Relaxed structures: amorphous SiO2/HfO2 with an oxide layer of 50% La and 50% Tc

Each slab has the added oxide between SiO2 below and HfO2 above. Learned potentials melted, quenched and relaxed it. DFT then relaxed only its middle, for up to 12 steps.

A slab (Hf24La4O116Si24Tc4), relaxed in r2SCAN:
172
Lattice="10.5 0 0 0 10.5 0 0 0 31" pbc="T T F"
O 6.931 1.698 5.252
O 6.355 4.455 5.481
O 7.755 9.486 5.476
O 8.863 3.273 5.601
O 6.727 7.056 5.751
O 9.401 7.14 5.838
Si 7.271 3.165 5.895
Si 6.895 0.259 6.053
O 0.881 2.665 6.088
Si 8.002 7.991 6.137
O 5.298 10.439 6.055
O 4.234 6.1 6.166
Si 5.842 5.8 6.296
O 1.516 6.285 6.304
O 3.029 1.208 6.673
Si 10.006 3.238 6.738
O 3.01 3.944 6.696
Si 10.464 6.344 6.845
Si 2.876 5.554 6.889
Si 2.219 2.569 7.007
O 10.113 4.796 7.184
Si 4.367 0.51 7.259
O 7.133 3.147 7.508
O 7.339 0.576 7.612
O 8.03 8.326 7.722
O 6.109 5.636 7.883
O 9.803 2.257 8.056
O 5.075 1.674 8.161
O 4.183 9.731 8.221
O 10.271 7.116 8.268
Si 6.678 1.872 8.379
O 2.779 5.827 8.489
O 1.797 2.549 8.587
Si 8.895 7.682 8.927
O 5.777 7.844 8.971
Si 0.378 2.646 9.293
Si 6.347 6.387 9.273
Si 4.921 9.071 9.463
O 7.947 6.504 9.58
O 0.587 4.226 9.746
Si 1.892 5.261 9.821
O 6.999 2.311 9.913
O 9.178 8.781 10.048
O 5.916 10.13 10.199
O 0.311 1.597 10.491
O 5.522 5.75 10.496
O 3.815 8.521 10.488
O 3.062 4.532 10.712
O 1.178 6.429 10.734
Si 4.503 4.898 11.416
O 2.207 10.318 11.388
Si 6.697 2.672 11.488
Si 0.819 0.621 11.716
O 5.3 3.507 11.682
Si 9.1 8.953 11.661
Si 3.378 9.293 11.835
Si 6.245 10.219 11.797
O 10.048 10.183 12.018
Si 0.31 6.371 12.126
O 7.541 9.25 12.1
O 6.575 1.234 12.221
O 7.896 3.476 12.2
O 9.945 5.007 12.323
O 9.79 7.615 12.298
O 4.792 9.867 12.488
O 4.031 5.729 12.74
O 2.796 8.199 12.825
O 1.15 1.493 12.977
Si 8.772 4.299 13.317
O 1.461 6.129 13.299
Si 3.001 6.76 13.539
La 1.421 3.495 13.616
O 3.806 2.405 13.91
O 9.734 3.395 14.302
O 7.976 5.182 14.373
O 10.383 10.099 14.865
O 3.143 10.413 15.036
O 5.832 0.825 15.119
O 3.338 6.963 15.053
O 8.011 8.4 15.097
Tc 4.176 1.286 15.151
O 2.296 4.387 15.688
O 1.094 1.806 15.914
Tc 0.027 0.516 16.255
O 5.566 7.956 16.265
La 8.928 4.536 16.458
Tc 7.237 8.079 16.562
O 8.999 1.176 16.676
O 4.055 2.058 16.667
La 3.051 8.566 16.759
O 1.659 6.554 17.109
O 7.85 6.603 17.218
Tc 2.229 4.955 17.329
O 0.718 9.929 17.478
La 6.415 1.403 17.638
O 7.55 9.431 17.648
O 7.544 3.522 17.727
O 3.901 4.652 17.717
O 0.763 4.038 17.768
O 4.414 9.892 17.796
O 9.394 5.334 19.431
O 2.294 5.383 19.394
O 2.545 8.128 19.351
O 5.752 2.755 19.508
O 2.398 0.103 19.634
O 9.397 0.133 19.563
O 6.146 0.212 19.562
O 5.905 5.291 19.61
O 9.443 8.139 19.605
O 2.422 2.923 19.69
O 9.445 2.863 19.672
O 5.973 8.164 19.659
Hf 7.668 4.175 19.806
Hf 4.237 9.51 19.803
Hf 4.16 4.179 19.922
Hf 0.646 9.531 19.866
Hf 0.601 4.124 19.978
Hf 7.748 9.389 19.989
Hf 2.415 6.88 21.018
Hf 2.434 1.51 21.119
Hf 9.409 1.501 21.136
Hf 9.417 6.747 21.055
Hf 5.909 6.754 21.086
Hf 5.955 1.541 21.169
O 4.239 0.426 21.285
O 0.672 5.667 21.309
O 4.072 5.666 21.275
O 7.697 5.66 21.28
O 0.647 0.401 21.361
O 7.7 0.358 21.458
O 7.601 2.943 21.494
O 0.772 8.222 21.471
O 4.114 8.181 21.511
O 0.67 2.905 21.601
O 4.222 2.949 21.58
O 7.712 8.143 21.584
O 2.428 1.789 23.234
O 5.93 1.79 23.233
O 9.426 1.783 23.231
O 2.422 7.038 23.231
O 5.929 7.04 23.229
O 9.431 7.033 23.229
O 2.429 4.314 23.422
O 5.928 4.316 23.42
O 9.428 4.309 23.425
O 2.428 9.564 23.423
O 5.928 9.566 23.42
O 9.43 9.561 23.422
Hf 0.678 3.196 23.714
Hf 4.178 3.199 23.714
Hf 7.677 3.196 23.715
Hf 0.677 8.444 23.715
Hf 4.176 8.45 23.712
Hf 7.677 8.448 23.71
Hf 2.428 0.531 24.815
Hf 5.929 0.532 24.814
Hf 9.428 0.53 24.814
Hf 2.428 5.782 24.813
Hf 5.928 5.783 24.811
Hf 9.428 5.781 24.814
O 0.676 1.821 25.186
O 4.178 1.824 25.185
O 7.678 1.823 25.189
O 0.679 4.631 25.24
O 4.178 4.633 25.24
O 7.675 4.633 25.24
O 0.675 7.072 25.19
O 4.176 7.074 25.181
O 7.677 7.075 25.181
O 0.678 9.88 25.242
O 4.179 9.882 25.241
O 7.677 9.882 25.237

A slab (Hf24La4O116Si24Tc4), relaxed in r2SCAN:
172
Lattice="10.5 0 0 0 10.5 0 0 0 31" pbc="T T F"
O 0.493 5.216 5.165
O 2.573 7.153 5.352
O 10.473 7.84 5.607
O 10.097 2.412 5.768
Si 1.056 6.641 5.79
O 5.292 7.533 5.872
O 3.752 9.564 5.904
O 7.954 8.522 6.018
Si 0.107 3.94 6.157
O 7.368 5.939 6.232
Si 3.743 7.962 6.205
O 5.491 1.182 6.371
Si 6.806 7.455 6.488
O 10.063 10.273 6.495
O 2.925 1.389 6.643
Si 9.496 8.738 6.56
Si 4.159 0.345 6.797
O 8.011 1.134 6.904
Si 9.605 1.288 6.876
O 1.523 3.655 6.861
O 6.892 3.44 7.025
O 9.396 4.462 7.094
Si 6.64 1.864 7.302
Si 7.82 4.749 7.258
O 1.114 6.364 7.382
Si 2.595 2.684 7.534
O 3.295 7.754 7.769
O 3.906 3.559 7.853
O 6.683 7.696 8.1
O 9.544 8.254 8.121
O 5.128 5.672 8.321
O 4.412 10.347 8.333
O 10.08 1.79 8.37
Si 2.109 6.927 8.514
O 7.615 5.301 8.776
O 0.983 10.163 8.849
O 6.284 1.548 8.867
O 2.072 2.208 8.97
Si 4.027 4.717 8.974
Si 6.416 6.373 8.984
Si 0.792 1.234 9.29
O 2.735 5.649 9.327
Si 0.072 8.869 9.297
Si 5.268 0.483 9.558
O 1.197 7.712 9.595
O 6.069 9.803 10.336
O 4.436 4.018 10.376
O 4.306 1.317 10.539
O 6.329 6.929 10.514
O 9.79 9.329 10.639
O 0.281 1.272 10.803
O 4.04 8.189 11.005
Si 5.576 8.46 11.098
Si 4.114 2.711 11.341
Si 10.141 0.067 11.695
O 2.601 2.866 11.844
La 2.989 6.359 12.168
O 8.842 0.546 12.525
O 5.199 2.693 12.537
Si 6.514 6.542 12.467
O 6.371 8.192 12.503
O 5.137 5.841 12.738
O 0.812 10.098 12.678
O 7.881 5.869 12.813
O 0.131 3.345 12.929
Si 1.709 3.317 13.194
O 6.398 0.515 13.548
O 2.055 7.916 13.464
O 2.279 4.762 13.634
Si 1.811 9.434 13.746
Si 5.791 2.054 13.894
O 3.137 10.344 13.99
La 8.88 4.147 14.058
Tc 8.066 0.206 14.314
O 2.02 2.171 14.32
O 8.571 9.121 14.274
O 7.015 2.81 14.55
Si 3.079 1.161 14.963
O 9.272 1.375 14.974
O 4.588 1.853 14.985
O 0.094 5.579 15.13
O 0.961 9.672 15.191
O 7.418 0.175 15.997
O 2.372 6.838 16.055
Tc 1.388 5.503 16.254
O 2.324 4.089 16.358
O 2.763 0.86 16.502
O 5.114 7.642 16.546
O 9.037 3.833 16.627
O 4.972 4.894 16.839
Hf 8.513 1.867 16.872
Tc 0.881 10.207 16.908
O 0.33 1.317 17.158
O 9.939 9.384 17.311
O 6.775 2.364 17.585
La 4.503 2.62 17.609
O 7.105 6.081 17.558
Tc 5.218 6.408 17.667
O 0.582 5.633 17.826
O 2.035 9.342 17.87
Hf 8.802 5.27 18.153
O 3.617 6.366 18.454
O 8.622 0.937 18.651
La 7.651 9.021 18.977
O 9.105 7.001 19.195
O 3.154 3.659 19.337
O 5.798 7.374 19.285
O 5.704 3.507 19.528
O 8.468 3.926 19.49
O 6.146 0.381 19.602
O 0.796 0.431 19.749
O 3.347 0.524 19.684
Hf 7.225 2.156 19.774
O 0.718 3.791 19.804
Hf 2.011 5.459 19.824
O 1.27 7.4 19.786
Hf 2.062 9.265 20.023
Hf 2.069 2.111 20.202
O 8.954 9.154 20.825
O 3.599 5.698 21.014
O 3.682 8.863 21.04
Hf 4.855 0.292 21.14
Hf 10.014 7.263 21.073
O 8.763 2.025 21.195
Hf 4.716 3.906 21.189
Hf 9.783 3.918 21.247
Hf 5.06 7.274 21.225
Hf 9.945 0.379 21.25
O 3.541 2.207 21.537
O 8.932 5.668 21.483
O 6.104 2.057 21.615
O 0.922 5.577 21.581
O 6.106 9.043 21.635
O 0.777 2.058 21.741
O 6.016 5.534 21.694
O 0.875 9.176 21.672
O 4.943 0.331 23.314
O 10.194 0.328 23.31
O 4.943 3.835 23.316
O 10.195 3.829 23.306
O 4.942 7.331 23.317
O 10.192 7.328 23.307
O 2.223 0.327 23.514
O 7.473 0.327 23.5
O 2.224 3.826 23.51
O 7.473 3.827 23.501
O 2.223 7.329 23.512
O 7.47 7.325 23.508
Hf 1.11 2.077 23.795
Hf 6.358 2.077 23.791
Hf 1.111 5.577 23.792
Hf 6.356 5.575 23.799
Hf 1.109 9.076 23.795
Hf 6.358 9.077 23.794
Hf 3.697 0.327 24.902
Hf 8.944 0.325 24.892
Hf 3.696 3.827 24.903
Hf 8.946 3.824 24.891
Hf 3.696 7.327 24.904
Hf 8.947 7.324 24.893
O 2.551 2.077 25.327
O 4.993 2.08 25.268
O 7.8 2.075 25.315
O 10.241 2.08 25.266
O 2.55 5.578 25.323
O 4.993 5.578 25.278
O 7.801 5.573 25.321
O 10.242 5.574 25.263
O 2.552 9.078 25.326
O 4.995 9.08 25.272
O 7.801 9.078 25.316
O 10.242 9.073 25.266

A slab (Hf24La4O116Si24Tc4), relaxed in r2SCAN:
172
Lattice="10.5 0 0 0 10.5 0 0 0 31" pbc="T T F"
O 1.396 0.926 5.318
O 4.021 1.155 5.359
O 2.792 8.955 5.364
O 6.609 2.054 5.513
O 0.823 3.657 5.623
Si 2.76 0.124 5.778
O 9.337 1.757 5.765
O 4.261 6.503 5.815
O 4.731 3.863 5.888
Si 0.438 2.083 6.008
Si 5.057 2.26 6.046
O 1.676 6.366 6.212
Si 2.963 7.455 6.195
O 9.622 5.495 6.424
Si 7.914 2.068 6.518
Si 0.707 5.04 6.562
Si 5.08 5.308 6.613
O 6.716 5.609 6.626
O 8.079 3.522 7.222
Si 8.201 5.135 7.195
O 2.84 0.066 7.397
O 0.707 1.94 7.59
O 7.493 1.018 7.709
O 5.08 1.998 7.659
O 3.342 8.028 7.672
O 5.368 9.921 7.972
O 1.086 4.467 8.074
O 4.499 5.243 8.142
Si 3.788 9.513 8.165
Si 6.01 0.874 8.388
O 8.447 5.785 8.652
Si 0.792 3.009 8.793
O 9.983 3.219 9.717
Si 4.699 5.612 9.708
O 1.918 2.358 9.786
O 6.113 6.393 9.798
O 3.563 9.362 9.754
O 6.12 1.264 9.91
Si 7.709 6.589 9.891
O 8.01 8.199 10.061
O 3.543 6.628 10.191
O 4.704 4.256 10.636
Si 3.241 8.121 10.783
O 1.624 8.171 11.073
Si 6.918 1.429 11.291
Si 1.903 1.77 11.313
Si 9.726 2.984 11.305
O 8.182 5.904 11.253
O 9.823 9.601 11.334
O 8.303 2.227 11.353
Si 8.282 9.064 11.448
O 1.833 0.166 11.588
O 7.261 10.382 11.688
Si 0.859 9.377 11.837
O 0.462 2.162 11.939
O 3.228 2.429 11.982
Si 4.595 3.315 11.963
O 4.114 8.358 12.101
O 5.844 2.274 12.161
O 9.783 4.279 12.23
Si 8.894 5.56 12.646
O 7.835 8.218 12.723
O 9.95 6.662 13.194
O 4.67 4.29 13.256
O 0.718 8.96 13.418
La 5.751 8.65 13.509
O 7.854 5.126 13.789
Si 0.215 7.638 14.197
O 1.907 3.247 14.438
O 5.352 0.719 14.472
Si 4.885 5.091 14.624
O 5.398 6.615 14.612
O 1.433 6.806 14.843
O 7.7 2.294 14.933
O 9.989 4.321 15.192
O 10.375 1.715 15.444
O 3.478 5.167 15.428
O 7.546 9.957 15.444
Tc 6.699 0.949 15.496
O 9.739 8.113 15.486
Tc 0.767 3.207 15.642
Hf 7.864 4.291 15.602
O 5.861 4.376 15.746
O 4.652 8.849 15.807
O 1.958 9.556 15.753
Si 2.253 6.06 16.011
O 7.796 6.411 16.238
O 1.379 4.918 16.779
Tc 3.305 9.412 16.802
O 2.951 7.148 16.976
Tc 8.837 7.63 17.046
O 3.679 0.517 17.095
O 6.219 1.271 17.067
O 1.544 2.478 17.148
La 5.305 6.767 17.206
La 0.32 0.447 17.497
O 8.453 3.795 17.452
O 9.949 6.694 17.843
O 9.178 9.313 17.836
O 7.396 7.864 18.182
O 1.91 9.342 18.215
O 4.546 8.699 18.286
La 1.778 3.884 19.082
O 10.093 2.098 19.169
Hf 8.632 3.582 19.392
O 3.836 5.466 19.526
O 6.913 0.071 19.68
O 6.779 2.701 19.669
O 3.746 2.809 19.668
O 6.931 5.259 19.655
O 10.215 4.84 19.769
O 3.442 0.168 19.882
Hf 8.434 9.226 19.919
O 10.467 10.061 19.927
Hf 5.162 9.493 20.021
Hf 5.283 3.969 20.178
Hf 1.941 9.239 20.218
O 1.427 7.33 20.564
O 9.002 7.479 20.748
O 6.59 8.213 20.677
O 3.734 8.287 20.927
O 1.565 2.394 21.081
Hf 10.392 1.271 21.173
Hf 3.308 6.392 21.234
Hf 6.947 1.417 21.304
Hf 3.425 1.563 21.309
O 8.733 2.453 21.313
Hf 10.434 6.109 21.266
Hf 7.155 6.411 21.27
O 5.236 2.673 21.724
O 5.224 5.459 21.727
O 8.59 10.387 21.686
O 5.226 0.11 21.772
O 1.754 5.159 21.765
O 1.696 10.457 21.821
O 8.663 5.188 21.851
O 3.452 1.172 23.426
O 6.941 1.172 23.427
O 10.442 1.172 23.424
O 3.45 6.421 23.425
O 6.944 6.423 23.425
O 10.446 6.423 23.424
O 3.448 3.891 23.615
O 6.95 3.892 23.617
O 10.446 3.892 23.613
O 3.445 9.142 23.624
O 6.94 9.141 23.626
O 10.442 9.143 23.627
Hf 1.698 5.006 23.902
Hf 5.198 5.009 23.902
Hf 8.697 5.007 23.903
Hf 1.694 10.254 23.908
Hf 5.193 10.259 23.913
Hf 8.69 10.255 23.91
Hf 3.446 2.42 25.009
Hf 6.946 2.421 25.011
Hf 10.444 2.419 25.007
Hf 3.444 7.667 25.013
Hf 6.94 7.666 25.014
Hf 10.443 7.666 25.013
O 1.694 1.12 25.38
O 5.194 1.124 25.39
O 8.691 1.121 25.383
O 1.695 3.562 25.427
O 5.197 3.567 25.428
O 8.698 3.564 25.433
O 1.694 6.367 25.38
O 5.195 6.369 25.384
O 8.694 6.369 25.382
O 1.694 8.81 25.436
O 5.191 8.813 25.442
O 8.69 8.81 25.438

A slab (Hf24La4O116Si24Tc4), relaxed in r2SCAN:
172
Lattice="10.5 0 0 0 10.5 0 0 0 31" pbc="T T F"
O 1.267 0.123 5.256
O 2.345 2.781 5.428
O 0.49 7.967 5.361
O 6.557 0.323 5.451
O 9.202 10.196 5.497
O 3.813 0.568 5.568
O 9.549 5.747 5.749
Si 0.176 9.542 5.829
Si 2.338 1.19 5.886
O 1.743 5.409 5.914
O 5.148 8.707 5.857
O 7.135 4.186 6.075
O 4.388 4.452 6.142
Si 0.481 6.482 6.147
Si 5.132 10.328 6.114
O 7.004 6.656 6.17
Si 2.765 4.144 6.284
Si 7.849 10.387 6.382
Si 8.097 5.47 6.45
Si 6.256 7.944 6.789
Si 5.749 4.013 6.965
O 7.51 8.94 7.053
O 0.181 9.492 7.443
O 1.971 1.234 7.47
O 5.652 2.505 7.519
O 7.8 0.941 7.643
O 5.297 0.058 7.739
O 0.517 6.892 7.721
O 2.685 3.723 7.854
O 8.501 5.274 8.025
O 5.387 7.601 8.119
Si 6.307 1.23 8.291
O 5.978 4.854 8.356
Si 0.326 8.301 8.511
Si 2.272 2.344 8.599
Si 7.371 5.184 9.184
O 1.591 8.689 9.433
O 1.064 2.884 9.534
O 9.516 8.137 9.459
O 3.329 1.659 9.61
Si 5.522 7.299 9.683
O 6.363 1.319 9.913
O 6.95 6.559 9.92
O 4.298 6.378 10.213
O 8.08 4.33 10.358
O 5.613 8.629 10.59
O 2.205 4.994 10.941
Si 1.358 3.592 10.973
Si 1.635 8.925 11.042
Si 9.415 7.909 11.074
Si 3.063 1.276 11.177
Si 3.16 6.235 11.341
O 9.583 6.328 11.394
O 2.339 10.338 11.361
Si 6.074 1.27 11.541
O 10.435 3.895 11.577
Si 9.111 4.786 11.552
O 2.436 7.65 11.609
O 8.051 8.41 11.716
O 0.146 8.798 11.668
O 2.173 2.472 11.821
O 4.494 1.316 11.863
Si 6.508 8.777 11.953
O 6.511 10.366 12.231
O 6.752 2.531 12.273
O 3.744 6.01 12.854
O 8.459 4.452 12.973
O 6.018 5 13.035
O 5.872 7.716 13.039
Si 7.03 3.75 13.324
O 10.482 1.538 13.493
Si 5.226 6.294 13.57
O 1.534 3.74 14.399
O 7.843 9.939 14.45
Tc 0.836 2.171 14.798
O 7.057 3.282 14.842
La 2.164 5.995 14.953
O 0.397 7.179 15.015
O 4.87 6.302 15.13
O 2.065 1.098 15.22
O 3.312 8.718 15.614
O 10.229 2.358 16.134
Tc 7.675 9.848 16.096
O 6.207 9.023 16.453
O 8.095 5.957 16.569
Hf 9.834 6.873 16.625
O 7.672 0.939 16.715
O 8.941 8.851 16.743
La 8.08 3.49 16.761
O 0.391 5.123 16.759
Tc 2.878 8.743 17.24
La 5.909 6.556 17.284
O 2.537 6.804 17.258
O 1.217 8.997 17.33
O 6.066 4.157 17.769
O 3.427 10.355 17.826
O 3.052 4.077 18.089
O 10.278 0.642 18.366
Hf 1.57 5.306 18.355
O 4.299 8.081 18.418
O 10.299 6.996 18.606
Hf 4.715 3.867 19.139
O 7.861 10.428 19.312
O 4.965 1.872 19.463
O 8.367 2.314 19.624
O 5.329 5.934 19.586
Tc 9.383 0.512 19.747
Hf 3.658 0.358 19.789
O 7.48 8.219 19.849
O 0.45 4.593 19.894
O 2.319 1.736 19.995
O 2.634 5.919 20.057
O 2.607 8.98 20.134
O 8.229 5.423 20.167
Hf 9.169 7.246 20.23
Hf 3.98 7.344 20.342
O 10.101 9.487 20.571
Hf 9.314 3.707 20.762
O 5.173 10.066 20.999
O 10.152 1.651 21.077
O 5.45 3.954 21.119
La 6.433 1.823 21.375
Hf 6.598 5.538 21.529
O 0.228 7.101 21.535
Hf 6.737 8.908 21.633
Hf 1.523 2.152 21.744
Hf 1.454 5.391 21.698
Hf 1.383 8.86 21.704
O 5.417 7.259 21.77
O 7.839 0.062 22.1
O 2.324 0.215 22.142
O 2.711 3.765 22.116
O 7.872 3.809 22.148
O 0.176 3.82 22.211
O 8.008 7.221 22.151
O 2.688 7.29 22.158
O 1.48 1.97 23.802
O 6.726 1.976 23.808
O 1.471 5.474 23.806
O 6.723 5.47 23.793
O 1.473 8.964 23.808
O 6.726 8.965 23.801
O 4.004 1.968 24.001
O 9.253 1.972 23.996
O 3.997 5.47 23.995
O 9.251 5.472 24.005
O 4.001 8.968 23.996
O 9.252 8.973 24.009
Hf 2.889 0.218 24.287
Hf 8.14 0.222 24.292
Hf 2.888 3.719 24.285
Hf 8.137 3.723 24.286
Hf 2.883 7.219 24.29
Hf 8.139 7.221 24.286
Hf 0.223 1.972 25.385
Hf 5.472 1.969 25.391
Hf 0.222 5.471 25.393
Hf 5.474 5.469 25.378
Hf 0.224 8.97 25.395
Hf 5.472 8.966 25.384
O 1.517 0.221 25.758
O 4.326 0.217 25.814
O 6.765 0.219 25.759
O 9.577 0.228 25.82
O 1.517 3.723 25.758
O 4.326 3.721 25.812
O 6.766 3.726 25.758
O 9.575 3.72 25.815
O 1.516 7.222 25.768
O 4.325 7.219 25.811
O 6.765 7.216 25.754
O 9.574 7.222 25.82

A slab (Hf24La4O116Si24Tc4), relaxed in r2SCAN:
172
Lattice="10.5 0 0 0 10.5 0 0 0 31" pbc="T T F"
O 7.506 3.908 5.106
O 5.923 6.235 5.296
O 10.264 2.8 5.383
Si 8.931 3.667 5.892
O 4.933 3.802 5.939
Si 6.281 4.722 5.867
O 3.517 6.931 5.925
O 5.306 8.948 5.938
O 1.143 0.468 6.013
O 2.437 2.69 6.02
O 4.754 1.205 6.231
O 9.44 5.187 6.202
Si 5.055 7.336 6.161
Si 0.943 2.064 6.299
O 1.452 8.335 6.42
Si 3.985 2.627 6.568
O 1.377 5.684 6.744
Si 2.263 7.018 6.928
Si 4.836 10.209 6.896
Si 1.723 9.815 6.998
O 8.547 2.899 7.275
O 3.308 9.922 7.323
O 6.855 5.044 7.356
Si 10.419 5.594 7.423
O 5.298 7.05 7.748
O 0.447 2.175 7.868
O 3.798 2.827 8.172
O 10.167 6.987 8.2
O 5.816 10.239 8.202
Si 6.586 6.3 8.341
O 7.691 7.498 8.406
O 1.031 9.946 8.42
Si 9.658 3 8.453
O 2.628 7.058 8.508
O 10.247 4.505 8.605
Si 9.065 7.5 9.256
Si 5.921 0.239 9.721
O 5.759 1.862 9.653
Si 4.327 2.647 9.711
O 6.282 5.827 9.842
O 9.242 2.671 9.928
O 9.589 9.034 9.897
Si 0.831 9.437 9.918
Si 2.362 6.764 10.069
O 7.339 10.236 10.298
O 4.447 4.098 10.442
O 1.61 5.432 10.424
O 1.526 8.122 10.471
O 8.882 6.609 10.579
O 3.881 6.755 10.649
O 4.759 10.079 10.649
O 3.433 1.784 10.778
Si 4.982 5.608 10.78
O 1.005 0.102 10.951
Si 8.573 9.84 11.198
La 10.377 4.282 11.322
Si 4.148 0.603 11.772
O 9.259 0.556 11.932
O 0.768 2.436 12.139
Si 0.343 0.924 12.212
Si 8.905 7.033 12.222
O 8.435 8.594 12.189
O 5.375 5.569 12.325
O 5.306 1.34 12.574
O 10.346 6.533 12.608
O 3.117 10.479 12.837
O 7.791 6.212 13.009
La 4.482 3.295 13.265
Si 6.42 5.628 13.629
O 2.212 6.035 13.575
O 0.743 0.291 13.651
O 6.472 4.089 14.022
O 10.466 4.394 14.044
Si 2.283 0.379 14.21
Tc 0.813 5.813 14.512
O 2.665 1.927 14.648
O 5.724 6.552 14.744
O 10.42 7.186 15.068
O 3.85 4.287 15.226
O 2.511 9.932 15.474
O 8.477 0.306 16.019
O 1.495 5.326 16.104
Hf 2.522 3.124 16.337
Hf 4.667 5.8 16.262
O 8.39 8.132 16.28
O 9.179 5.41 16.782
O 3.422 7.174 17.087
O 0.692 3.106 17.197
Tc 9.379 7.119 17.151
O 6.218 5.27 17.335
O 0.548 7.62 17.429
Tc 8.912 0.437 17.617
O 3.441 1.984 17.64
La 2.548 9.447 17.631
O 0.069 0.008 17.67
O 3.449 4.573 17.657
O 8.514 2.126 17.938
Hf 9.666 3.833 18.177
Hf 2.123 6.113 18.32
O 7.882 9.788 18.469
O 8.713 7.227 18.759
O 4.786 9.041 18.784
Si 6.486 4.915 18.894
O 0.289 5.341 19.101
Hf 3.828 3.235 19.234
O 8.092 4.874 19.23
O 5.827 3.476 19.263
O 2.084 7.71 19.482
O 5.835 6.1 19.767
O 2.762 4.93 19.931
O 2.096 2.357 19.961
O 5.917 0.501 20.141
O 9.404 0.582 20.092
O 9.895 3.265 20.135
O 3.073 10.298 20.113
Tc 4.772 9.592 20.402
Hf 8.288 9.521 20.573
Hf 9.174 6.095 20.71
Hf 1.144 4.049 20.752
O 9.551 8.056 21.003
O 6.44 8.676 20.956
O 4.241 2.603 21.261
O 4.153 8.18 21.402
Hf 2.481 1.29 21.637
Hf 9.412 1.856 21.639
Hf 5.724 6.668 21.647
Hf 6.021 1.833 21.729
O 7.697 2.832 21.706
La 1.661 8.05 21.688
O 0.406 5.655 21.799
O 7.677 5.853 21.935
O 7.843 0.25 22.12
O 0.854 2.638 22.148
O 1.019 10.42 22.1
O 4.384 0.219 22.153
O 4.359 5.479 22.204
O 2.526 1.482 23.775
O 6.027 1.486 23.775
O 9.527 1.481 23.776
O 2.525 6.73 23.759
O 6.023 6.734 23.758
O 9.529 6.731 23.762
O 2.526 4.2 23.96
O 6.028 4.205 23.962
O 9.53 4.201 23.958
O 2.525 9.455 23.966
O 6.028 9.459 23.97
O 9.526 9.455 23.966
Hf 0.778 5.317 24.241
Hf 4.276 5.316 24.241
Hf 7.78 5.317 24.239
Hf 0.776 0.069 24.258
Hf 4.276 0.069 24.257
Hf 7.778 0.071 24.259
Hf 2.525 7.976 25.348
Hf 6.026 7.977 25.348
Hf 9.526 7.979 25.349
Hf 2.527 2.732 25.357
Hf 6.028 2.735 25.357
Hf 9.529 2.735 25.357
O 0.78 1.435 25.734
O 4.278 1.435 25.733
O 7.778 1.437 25.734
O 0.779 6.681 25.718
O 4.275 6.68 25.716
O 7.775 6.682 25.712
O 0.777 3.879 25.776
O 4.276 3.878 25.773
O 7.78 3.88 25.772
O 0.774 9.123 25.779
O 4.274 9.121 25.777
O 7.777 9.123 25.781
